Relaxed structures from a DFT study of an O vacancy near the interface of amorphous ZrO2 on amorphous Al2O3

They can include metastable forms and reference structures, such as a clean host or a free molecule. Learned potentials proposed many of the starting structures, and made any amorphous part.

A periodic cell (Al104O315Zr80), relaxed in HSE06:
499
Lattice="11 11 0 -11 11 0 0 0 23.5601" pbc="T T T"
Al 3.283 7.128 0.081
Al 3.281 18.127 0.09
O 0.706 4.501 0.154
Zr 0.025 6.545 0.173
O 0.704 15.499 0.16
Zr 0.021 17.545 0.174
Zr 1.091 9.458 0.384
Zr -6.38 13.24 0.426
Zr 4.625 13.23 0.436
Zr 1.1 20.459 0.397
O -1.395 3.077 0.525
O 3.738 5.403 0.547
O 7.133 7.248 0.477
O -3.855 7.278 0.468
O -1.395 14.073 0.522
O -8.715 11.145 0.585
O 2.288 11.139 0.586
O 3.732 16.404 0.561
Zr -2.891 12.791 0.785
Zr 8.119 12.79 0.813
Zr -2.939 8.921 1.041
Zr -6.524 9.975 1.043
Zr 4.469 9.97 1.043
O -0.9 8.275 1.059
Zr 8.048 8.893 1.052
O -0.904 19.27 1.065
O 1.661 7.553 1.258
O 1.655 18.551 1.267
O 4.372 7.75 1.427
O -6.627 7.751 1.432
O 8.562 10.937 1.419
O -2.425 10.952 1.39
O -3.59 5.004 1.6
O -3.587 15.983 1.594
O 0.855 1.946 1.682
O -4.69 9.802 1.729
O 6.305 9.784 1.73
O 0.856 12.941 1.686
Zr -5.677 5.754 1.913
Zr 5.327 5.758 1.906
O 4.347 12.05 1.998
O -6.666 12.06 1.991
O 4.986 14.649 2.015
O -6.013 14.653 2.007
O -0.776 5.848 2.112
O -0.785 16.84 2.108
Zr -0.004 3.812 2.175
Zr -0.004 14.804 2.176
O 0.747 9.804 2.381
O 0.75 20.803 2.388
O -4.056 12.618 2.558
O 6.957 12.62 2.593
O 3.313 9.848 2.691
O -7.686 9.852 2.685
Zr -8.928 11.58 2.766
Zr 2.069 11.573 2.769
O 1.585 4.317 3.121
Zr -0.357 8.05 3.07
O 8.491 8.938 3.11
O -2.509 8.954 3.104
O 1.583 15.315 3.119
Zr -0.35 19.043 3.074
Zr 2.976 7.909 3.239
Zr 2.979 18.913 3.242
Zr -2.728 5.343 3.404
O 3.924 6.115 3.377
O -4.354 6.698 3.379
O 6.653 6.693 3.373
Zr -3.596 10.787 3.393
Zr 7.414 10.773 3.384
Zr -2.725 16.338 3.396
O 3.923 17.118 3.384
O -1.531 3.59 3.563
Zr -5.829 13.373 3.597
Zr 5.167 13.374 3.61
O -1.526 14.591 3.567
O 1.257 7.077 3.898
O 1.264 18.066 3.899
O -7.713 12.576 4.117
O 3.284 12.576 4.117
O -1.972 11.696 4.221
O 9.017 11.685 4.246
O -4.053 14.932 4.218
O 6.944 14.938 4.221
O -1.611 6.956 4.384
O -1.606 17.948 4.388
O -4.908 9.605 4.469
O 6.101 9.61 4.474
O -10.025 11.717 4.47
O 0.973 11.716 4.469
Zr 2.671 4.975 4.63
Zr 2.661 15.981 4.63
O -6.585 14.902 4.706
O 4.408 14.907 4.708
Zr -3.531 7.962 4.87
Zr 7.471 7.954 4.878
O -0.085 8.954 4.964
Zr -2.659 13.491 5.016
Zr 8.336 13.491 5.02
O -0.076 19.949 4.963
O -7.517 8.404 5.117
O 3.488 8.397 5.116
O -4.536 12.471 5.128
O 6.442 12.501 5.173
Zr -0.608 10.817 5.536
Zr 10.4 10.812 5.54
O 1.828 3.394 5.674
O -3.476 5.996 5.709
O -2.478 9.597 5.693
O 8.537 9.57 5.705
O 1.824 14.395 5.675
O -3.477 16.992 5.714
Zr -8.677 12.395 5.967
Zr 2.319 12.396 5.968
Zr -5.156 15.748 5.993
Zr 5.839 15.757 5.992
Zr -0.089 7.158 6.083
Zr -6.216 9.457 6.15
Zr 4.784 9.459 6.149
Zr -0.095 18.153 6.09
O 1.616 5.934 6.164
O 1.61 16.932 6.171
O -0.981 1.931 6.271
O -0.773 5.182 6.302
O -6.862 11.421 6.309
O 4.129 11.42 6.312
O -0.987 12.925 6.272
O -0.776 16.174 6.304
O 4.168 5.898 6.465
O 4.165 16.905 6.467
O -4.498 8.335 6.646
O 6.499 8.335 6.65
O -3.246 3.489 6.688
O -3.254 14.481 6.687
O -9.723 10.865 6.783
O 1.271 10.867 6.781
Zr 0.76 4.135 7.233
O -6.1 14.267 7.2
O 4.899 14.275 7.2
Zr 0.759 15.133 7.237
Zr 5.746 12.425 7.444
Zr -2.48 5.256 7.524
O 1.121 8.099 7.453
Zr -5.26 12.417 7.46
Zr -2.481 16.248 7.529
O 1.12 19.099 7.454
Zr -3.188 9.713 7.583
Zr 7.811 9.717 7.584
O -1.081 10.47 7.597
O 9.924 10.471 7.6
O -3.225 11.817 7.64
O 7.783 11.82 7.636
Zr 2.895 6.905 7.677
O -1.575 7.298 7.661
Zr 2.89 17.905 7.685
O -1.571 18.282 7.668
O 1.587 2.322 7.923
O -5.178 10.362 7.929
O 5.822 10.371 7.924
O 1.585 13.32 7.925
O -4.549 5.296 7.968
O -7.219 8.739 7.959
O 3.782 8.74 7.956
O -4.55 16.289 7.972
Zr -1.433 1.616 8.249
Zr -1.442 12.614 8.252
O -0.964 3.733 8.42
O -0.967 14.728 8.423
O 1.576 5.459 8.543
Zr 0.744 9.88 8.463
O 1.573 16.456 8.549
Zr 0.748 20.879 8.466
O -6.986 12.008 8.909
O 4.019 12.018 8.918
Zr -5.873 15.233 9.034
Zr 5.13 15.237 9.03
O -4.823 13.424 9.227
O 6.185 13.43 9.22
O 4.114 6.066 9.445
O 4.117 17.066 9.447
O 0.013 0.739 9.523
O 8.373 9.248 9.477
O -2.625 9.256 9.481
Zr -6.671 10.046 9.543
Zr 4.326 10.053 9.537
O 0.001 11.736 9.525
O -2.376 5.584 9.553
O -2.38 16.577 9.559
O 3.244 3.644 9.767
O -8.79 10.428 9.803
O 2.207 10.436 9.795
Zr -8.723 12.784 9.783
Zr 2.277 12.787 9.786
O 3.245 14.646 9.767
Zr -1.52 7.443 9.916
Zr -1.52 18.437 9.92
O 0.07 19.71 10.046
O -2.033 2.184 10.115
O 0.069 8.719 10.052
O -2.046 13.184 10.114
O -5.22 8.517 10.182
O 5.775 8.52 10.176
O 2.308 7.408 10.307
O 2.308 18.401 10.306
Zr 2.17 5.337 10.484
Zr 2.173 16.33 10.488
O 0.851 3.746 10.647
Zr -1.377 4.065 10.616
Zr -1.381 15.06 10.621
O -5.151 10.964 10.692
O 5.845 10.965 10.691
O 0.848 14.744 10.657
O -0.357 6.077 11.097
Zr -6.514 7.288 11.099
Zr 4.479 7.296 11.096
Zr -5.379 12.901 11.111
Zr 5.615 12.902 11.098
O -5.381 15.053 11.067
O 5.619 15.057 11.064
O -0.364 17.073 11.105
Zr -3.701 9.623 11.194
Zr 7.295 9.62 11.188
O 3.667 9.137 11.449
Zr -0.791 0.865 11.461
O -7.328 9.127 11.451
Zr -0.794 11.859 11.46
O -7.286 12.614 11.463
O 3.709 12.622 11.466
O -2.535 7.86 11.593
Zr 1.566 8.955 11.578
O -2.537 18.86 11.596
Zr 1.569 19.946 11.574
O 1.305 1.453 11.742
O 1.302 12.451 11.742
O -2.749 11.334 11.932
O 8.248 11.332 11.917
O -2.735 4.473 12.129
O -2.737 15.471 12.137
O -0.805 2.742 12.248
O 3.266 5.92 12.204
O -4.814 6.576 12.204
O 6.182 6.576 12.199
O -0.816 13.73 12.25
O 3.266 16.915 12.208
Al -4.453 4.845 12.271
O -0.034 10.131 12.304
Al -4.456 15.846 12.274
O -0.029 21.12 12.289
Al 0.897 3.189 12.366
Al 0.886 14.181 12.376
Al -0.21 6.285 12.867
Al -8.259 12.228 12.919
Al 2.74 12.227 12.921
O -4.522 13.104 12.929
O 6.476 13.102 12.917
Al -0.214 17.28 12.874
O 1.148 7.467 13.011
O 1.147 18.459 13.016
Al -3.426 7.355 13.119
Al -3.435 18.356 13.118
O 0.695 4.793 13.219
O -4.009 9.107 13.163
O 6.977 9.108 13.155
O 0.682 15.783 13.23
O -8.881 10.477 13.402
O 2.114 10.488 13.416
Al -2.877 12.344 13.519
Al 8.119 12.341 13.498
O 2.214 2.897 13.552
O 2.203 13.887 13.562
O -1.876 6.321 13.684
O -1.883 17.32 13.693
Al 2.766 6.591 13.81
O -6.758 11.655 13.839
O 4.248 11.654 13.833
O 9.831 11.757 13.839
Al 2.767 17.585 13.815
O -1.186 11.755 13.895
O -4.363 4.642 14.034
O -4.367 15.643 14.037
Al -2.578 4.566 14.133
O -7.439 8.191 14.138
O 3.563 8.197 14.135
Al -10.675 10.68 14.059
Al 0.315 10.691 14.081
Al -2.581 15.563 14.132
O -2.348 2.829 14.433
Al -7.417 10.02 14.432
Al 3.583 10.026 14.436
Al -5.369 12.534 14.405
Al 5.632 12.539 14.397
O -2.349 13.834 14.454
O 4.394 5.883 14.661
O -3.969 11.464 14.705
O 7.036 11.468 14.699
O 4.401 16.883 14.666
Al 1.519 4.076 14.848
Al -4.136 9.695 14.837
Al 6.86 9.697 14.828
O -4.205 7.344 14.909
O 6.787 7.337 14.902
Al 1.513 15.069 14.856
O 0.847 1.191 15.088
Al -0.783 2.122 15.084
O 0.833 12.196 15.124
Al -6.081 7.553 15.188
Al 4.917 7.552 15.186
Al -0.804 13.118 15.154
O 1.957 5.821 15.25
Al -5.591 15.628 15.293
Al 5.424 15.635 15.3
O 1.959 16.814 15.256
O -5.813 9.499 15.424
O 5.19 9.503 15.43
O -0.19 9.645 15.402
O -0.188 20.639 15.394
O -0.179 3.832 15.489
O -5.77 13.834 15.548
O 5.236 13.839 15.543
O -0.179 14.833 15.508
O 8.228 9.188 15.824
O -2.78 9.203 15.86
O -2.574 5.205 15.969
O -7.958 10.768 15.958
O 3.056 10.786 15.961
O -2.574 16.208 15.985
Al -2.8 7.336 16.102
Al -2.803 18.323 16.091
O 2.377 3.172 16.173
Al -8.82 12.318 16.229
Al 2.18 12.324 16.241
O 2.382 14.177 16.183
O -1.033 7.088 16.394
O -1.031 18.082 16.399
Al 9.318 10.425 16.54
O 9.612 12.224 16.489
Al -0.778 5.185 16.612
Al -1.714 10.468 16.588
O -1.382 12.267 16.603
Al -0.779 16.174 16.624
Al 0.036 8.471 16.687
Al 0.047 19.458 16.686
O 4.325 7.384 16.848
O -6.665 7.378 16.851
Al 2.226 6.239 16.992
O -5.165 15.896 17.047
Al 2.227 17.229 16.997
O 5.846 15.89 17.061
Al -6.667 10.295 17.175
Al 4.344 10.313 17.177
O 1.605 7.912 17.345
Al -5.503 13.408 17.318
Al 5.494 13.429 17.315
O 1.612 18.903 17.345
O -5.752 11.745 17.415
O 5.274 11.758 17.414
Al -3.366 4.661 17.508
O 0.692 5.493 17.543
O -3.767 13.842 17.536
O 7.236 13.855 17.53
Al -3.397 15.629 17.482
O 0.688 16.49 17.557
O -3.647 7.157 17.684
Al 8.492 12.658 17.747
O -3.657 18.192 17.672
O -0.659 9.711 17.821
O -2.993 11.001 17.847
O 8.017 10.977 17.813
O -0.651 20.707 17.812
O -8.555 12.526 17.939
O 2.472 12.532 17.947
Al 2.513 3.368 17.963
Al -5.386 7.63 18.005
Al 5.605 7.641 18
Al -2.457 12.702 17.957
Al 2.531 14.371 17.972
O -1.439 4.368 18.114
O 3.166 5.171 18.059
O -1.417 15.294 18.124
O 3.173 16.173 18.07
O -5.46 9.355 18.197
O 5.541 9.367 18.207
O -8.036 10.053 18.4
O 2.969 10.061 18.397
Al 4.873 4.983 18.614
O -6.619 14.164 18.572
O 4.393 14.169 18.584
Al 4.884 15.985 18.63
Al 2.122 8.647 18.879
Al -4.111 10.222 18.911
Al 6.902 10.227 18.908
Al 2.116 19.642 18.884
O 1.143 3.534 19.143
Al 0.125 5.037 19.224
O 1.169 14.533 19.156
Al 0.131 16.016 19.232
O -3.402 16.128 19.207
O -1.904 2.056 19.323
O -3.408 5.11 19.252
O 5.284 6.583 19.347
O -5.709 6.585 19.36
Al -0.308 10.379 19.418
Al -8.343 11.49 19.447
Al 2.672 11.495 19.45
Al -3.001 17.956 19.437
Al -0.327 21.367 19.428
Al -3.002 6.946 19.464
O -1.273 6.832 19.675
O -3.341 8.834 19.711
O 7.677 8.843 19.704
Al -2.237 14.843 19.745
O -1.274 17.802 19.666
Al -2.213 3.832 19.778
O 0.662 8.978 19.844
O -10.164 11.617 19.76
O 0.844 11.638 19.754
O 0.647 19.958 19.836
O 1.114 6.224 20.171
O 3.024 7.914 20.177
O 1.101 17.199 20.197
O 3.011 18.904 20.184
O -4.351 11.391 20.287
O 6.676 11.415 20.279
Al 0.975 2.297 20.397
Al 1.003 13.306 20.416
O -5.683 15.43 20.434
O -1.558 10.845 20.544
O -8.273 12.989 20.464
O 2.747 12.985 20.479
O 5.315 15.435 20.455
Al 0 7.536 20.608
O 9.43 10.793 20.576
Al -2.784 12.288 20.635
Al -7.051 14.209 20.569
Al 3.961 14.212 20.59
Al -0.011 18.52 20.608
O -0.768 4.218 20.745
Al 8.233 12.277 20.717
O -0.784 15.152 20.728
O -7.289 10.614 20.767
O 3.729 10.621 20.761
Al 2.679 6.301 21.012
O -3.213 14.027 20.982
Al 2.673 17.294 21.026
O 7.805 14.036 21.057
O -3.757 17.951 21.147
Al -5.305 6.077 21.178
Al 5.697 6.076 21.16
O -3.757 6.951 21.174
O 2.964 4.517 21.349
Al -3.778 8.688 21.417
Al 7.232 8.683 21.405
Al -7.067 8.864 21.396
Al 3.946 8.869 21.389
Al -5.768 11.269 21.449
Al 5.25 11.272 21.448
O 2.96 15.511 21.366
O -5.968 13.219 21.591
O 5.046 13.223 21.611
O -5.369 9.348 21.713
O 5.647 9.355 21.693
Al -4.655 14.453 21.823
O -6.703 6.941 21.943
O 4.306 6.944 21.935
Al 6.355 14.461 21.856
O 0.429 2.4 22.109
O 0.451 13.404 22.121
O 0.053 8.037 22.314
Al 9.497 10.631 22.324
Al -1.51 10.676 22.302
O 0.036 19.029 22.311
O -2.575 12.053 22.447
O 8.434 12.013 22.493
Al -0.678 3.843 22.561
O -4.637 5.069 22.597
O -2.613 9.325 22.578
O 8.379 9.294 22.597
Al -0.672 14.83 22.565
O -4.619 16.062 22.565
O 1.937 6.335 22.667
O 1.933 17.335 22.68
O -1.598 16.473 22.942
O -1.602 5.485 22.959
Al 2.473 4.54 23.118
O -7.904 8.92 23.062
O 3.103 8.922 23.053
O 0.026 10.943 23.076
Al 2.473 15.537 23.134
O 0.027 21.934 23.089
O -5.943 11.349 23.226
O 5.062 11.34 23.227
O 2.748 2.771 23.448
Al 1.247 1.536 23.509
Al -3.273 5.707 23.523
Al 1.256 12.533 23.517
O -4.449 13.704 23.487
O 6.56 13.696 23.518
O 2.755 13.769 23.464
Al -3.27 16.684 23.518
